Relaxed structures from a DFT study of the reaction SiH4(g) + H* → SiH3* + H2(g) (exchange with a surface group; the molecule's Si atom gives one of its own H atoms to the leaving group, and takes the surface's) at a surface Si atom on H-covered Si(111)

They can include metastable forms and reference structures, such as a clean host or a free molecule. Learned potentials proposed many of the starting structures, and made any amorphous part.

A slab (H22Si73), relaxed in r2SCAN+rVV10 with the first 27 atoms held:
95
Lattice="11.5311 0 0 -5.7655 9.9862 0 0 0 30" pbc="T T F"
H 0 0 6
H 3.844 0 6
H 7.687 0 6
H -1.922 3.329 6
H 1.922 3.329 6
H 5.765 3.329 6
H -3.844 6.657 6
H 0 6.657 6
H 3.844 6.657 6
Si 0 0 7.49
Si 3.844 0 7.49
Si 7.687 0 7.49
Si -1.922 3.329 7.49
Si 1.922 3.329 7.49
Si 5.765 3.329 7.49
Si -3.844 6.657 7.49
Si 0 6.657 7.49
Si 3.844 6.657 7.49
Si 0 2.219 8.275
Si 3.844 2.219 8.275
Si 7.687 2.219 8.275
Si -1.922 5.548 8.275
Si 1.922 5.548 8.275
Si 5.766 5.548 8.275
Si -3.844 8.877 8.275
Si 0 8.877 8.275
Si 3.844 8.877 8.275
Si 0.001 2.219 10.624
Si 3.844 2.219 10.624
Si 7.688 2.219 10.624
Si -1.921 5.547 10.624
Si 1.922 5.547 10.624
Si 5.765 5.547 10.624
Si -3.843 8.877 10.624
Si 0 8.876 10.624
Si 3.844 8.876 10.624
Si 1.923 1.11 11.411
Si 5.767 1.109 11.41
Si 9.61 1.109 11.41
Si 0.002 4.437 11.411
Si 3.844 4.437 11.411
Si 7.688 4.438 11.409
Si -1.921 7.766 11.409
Si 1.923 7.766 11.41
Si 5.767 7.766 11.409
Si 1.923 1.11 13.765
Si 5.767 1.108 13.762
Si 9.611 1.108 13.762
Si 0.003 4.436 13.764
Si 3.844 4.437 13.765
Si 7.689 4.438 13.761
Si -1.921 7.766 13.761
Si 1.923 7.766 13.762
Si 5.767 7.766 13.762
Si -1.92 3.328 14.547
Si 5.768 3.328 14.547
Si -3.842 6.656 14.55
Si 0.001 6.656 14.547
Si 3.846 6.656 14.548
Si -5.763 9.984 14.548
Si -1.92 9.984 14.547
Si 1.924 9.985 14.549
Si 1.924 3.327 14.558
Si -1.92 3.328 16.898
Si 1.924 3.327 16.914
Si 5.769 3.328 16.897
Si -3.842 6.656 16.902
Si 0.001 6.656 16.898
Si 3.847 6.656 16.899
Si -5.763 9.984 16.899
Si -1.919 9.983 16.898
Si 1.924 9.984 16.901
Si -0.002 2.215 17.663
Si 3.852 2.214 17.662
Si 7.69 2.218 17.662
Si -1.918 5.546 17.663
Si 5.768 5.545 17.663
Si 1.924 5.551 17.663
Si -3.841 8.876 17.663
Si 0.002 8.874 17.662
Si 3.847 8.874 17.662
H -0.02 2.206 19.157
H 3.872 2.204 19.156
H 7.691 2.219 19.157
H -1.917 5.544 19.159
H 5.767 5.543 19.159
H 1.922 5.569 19.158
H -3.84 8.877 19.159
H 0.001 8.874 19.158
H 3.848 8.874 19.158
H 1.941 1.944 21.163
H 3.136 4.049 21.209
H 0.716 4.029 21.267
Si 1.943 3.323 21.706
H 1.978 3.27 23.187

A slab (H22Si73), relaxed in r2SCAN+rVV10 with the first 27 atoms held:
95
Lattice="11.5311 0 0 -5.7655 9.9862 0 0 0 30" pbc="T T F"
H 0 0 6
H 3.844 0 6
H 7.687 0 6
H -1.922 3.329 6
H 1.922 3.329 6
H 5.765 3.329 6
H -3.844 6.657 6
H 0 6.657 6
H 3.844 6.657 6
Si 0 0 7.49
Si 3.844 0 7.49
Si 7.687 0 7.49
Si -1.922 3.329 7.49
Si 1.922 3.329 7.49
Si 5.765 3.329 7.49
Si -3.844 6.657 7.49
Si 0 6.657 7.49
Si 3.844 6.657 7.49
Si 0 2.219 8.275
Si 3.844 2.219 8.275
Si 7.687 2.219 8.275
Si -1.922 5.548 8.275
Si 1.922 5.548 8.275
Si 5.766 5.548 8.275
Si -3.844 8.877 8.275
Si 0 8.877 8.275
Si 3.844 8.877 8.275
Si 0 2.22 10.624
Si 3.845 2.219 10.624
Si 7.688 2.219 10.624
Si -1.921 5.548 10.624
Si 1.923 5.548 10.625
Si 5.767 5.548 10.624
Si -3.842 8.876 10.624
Si 0.001 8.876 10.624
Si 3.844 8.876 10.625
Si 1.923 1.109 11.407
Si 5.767 1.109 11.41
Si 9.61 1.109 11.41
Si 0.001 4.439 11.411
Si 3.845 4.438 11.41
Si 7.689 4.438 11.41
Si -1.92 7.766 11.411
Si 1.923 7.766 11.412
Si 5.767 7.767 11.41
Si 1.924 1.108 13.759
Si 5.768 1.109 13.763
Si 9.611 1.109 13.763
Si 0.002 4.439 13.764
Si 3.847 4.438 13.762
Si 7.69 4.438 13.763
Si -1.918 7.765 13.764
Si 1.923 7.766 13.766
Si 5.768 7.766 13.762
Si 0.004 -0.001 14.547
Si 3.846 -0.001 14.546
Si -1.919 3.328 14.55
Si 1.925 3.326 14.544
Si 5.769 3.328 14.55
Si -3.841 6.657 14.55
Si 3.847 6.657 14.549
Si 0.003 6.657 14.557
Si 1.925 9.985 14.552
Si 0.005 0 16.898
Si 3.846 -0.001 16.897
Si -1.918 3.327 16.902
Si 1.926 3.324 16.894
Si 5.769 3.328 16.902
Si -3.84 6.656 16.901
Si 0.003 6.656 16.913
Si 3.85 6.658 16.901
Si 1.925 9.985 16.905
Si 0.005 2.218 17.662
Si 3.847 2.217 17.661
Si 7.692 2.218 17.665
Si -1.921 5.545 17.667
Si 1.93 5.541 17.655
Si 5.77 5.547 17.665
Si -3.839 8.876 17.662
Si 0.001 8.879 17.666
Si 3.85 8.877 17.663
H 0.009 2.22 19.158
H 3.844 2.216 19.157
H 7.692 2.219 19.161
H -1.93 5.54 19.163
H 1.946 5.515 19.15
H 5.769 5.547 19.161
H -3.838 8.877 19.158
H -0.011 8.894 19.161
H 3.862 8.882 19.158
H 2.003 7.851 20.845
H 0.029 6.461 20.973
Si 1.273 6.863 21.672
H 2.128 5.672 21.889
H 0.931 7.47 22.981

A slab (H20Si73), relaxed in r2SCAN+rVV10 with the first 27 atoms held:
93
Lattice="11.5311 0 0 -5.7655 9.9862 0 0 0 30" pbc="T T F"
H 0 0 6
H 3.844 0 6
H 7.687 0 6
H -1.922 3.329 6
H 1.922 3.329 6
H 5.765 3.329 6
H -3.844 6.657 6
H 0 6.657 6
H 3.844 6.657 6
Si 0 0 7.49
Si 3.844 0 7.49
Si 7.687 0 7.49
Si -1.922 3.329 7.49
Si 1.922 3.329 7.49
Si 5.765 3.329 7.49
Si -3.844 6.657 7.49
Si 0 6.657 7.49
Si 3.844 6.657 7.49
Si 0 2.219 8.275
Si 3.844 2.219 8.275
Si 7.687 2.219 8.275
Si -1.922 5.548 8.275
Si 1.922 5.548 8.275
Si 5.766 5.548 8.275
Si -3.844 8.877 8.275
Si 0 8.877 8.275
Si 3.844 8.877 8.275
Si 0 2.218 10.624
Si 3.845 2.218 10.624
Si 7.688 2.219 10.624
Si -1.922 5.547 10.625
Si 1.923 5.548 10.624
Si 5.767 5.548 10.624
Si -3.843 8.876 10.624
Si 0 8.876 10.625
Si 3.845 8.876 10.624
Si 1.924 1.108 11.408
Si 5.767 1.109 11.409
Si 9.61 1.109 11.41
Si 0.001 4.438 11.41
Si 3.846 4.437 11.41
Si 7.689 4.437 11.41
Si -1.92 7.766 11.409
Si 1.923 7.767 11.41
Si 5.766 7.767 11.408
Si 1.924 1.109 13.76
Si 5.768 1.109 13.762
Si 9.609 1.108 13.763
Si 0.001 4.436 13.764
Si 3.845 4.438 13.762
Si 7.688 4.436 13.764
Si -1.92 7.766 13.76
Si 1.923 7.766 13.763
Si 5.769 7.767 13.76
Si 3.846 -0.001 14.546
Si 1.923 3.326 14.547
Si -3.842 6.656 14.546
Si 0.001 6.657 14.548
Si 3.847 6.656 14.548
Si -5.762 9.985 14.545
Si 1.924 9.985 14.55
Si -1.92 3.327 14.551
Si 5.767 3.328 14.551
Si -1.919 3.327 16.903
Si 1.924 3.329 16.899
Si 5.768 3.327 16.904
Si -3.842 6.656 16.898
Si 0.002 6.654 16.9
Si 3.844 6.654 16.9
Si -5.762 9.985 16.896
Si -1.921 9.985 16.897
Si 1.924 9.984 16.904
Si 0.004 2.216 17.663
Si 3.846 2.217 17.663
Si 7.69 2.216 17.666
Si -1.92 5.547 17.663
Si 1.924 5.546 17.676
Si 5.769 5.547 17.663
Si -3.841 8.875 17.661
Si 0 8.874 17.663
Si 3.848 8.874 17.664
H 0.005 2.206 19.158
H 3.844 2.21 19.159
H 7.691 2.219 19.162
H -1.927 5.552 19.16
H 5.777 5.55 19.159
H -3.843 8.875 19.157
H -0.008 8.879 19.159
H 3.854 8.878 19.159
Si 1.924 5.55 20.017
H 3.119 4.837 20.535
H 0.704 4.868 20.524
H 1.937 6.945 20.527
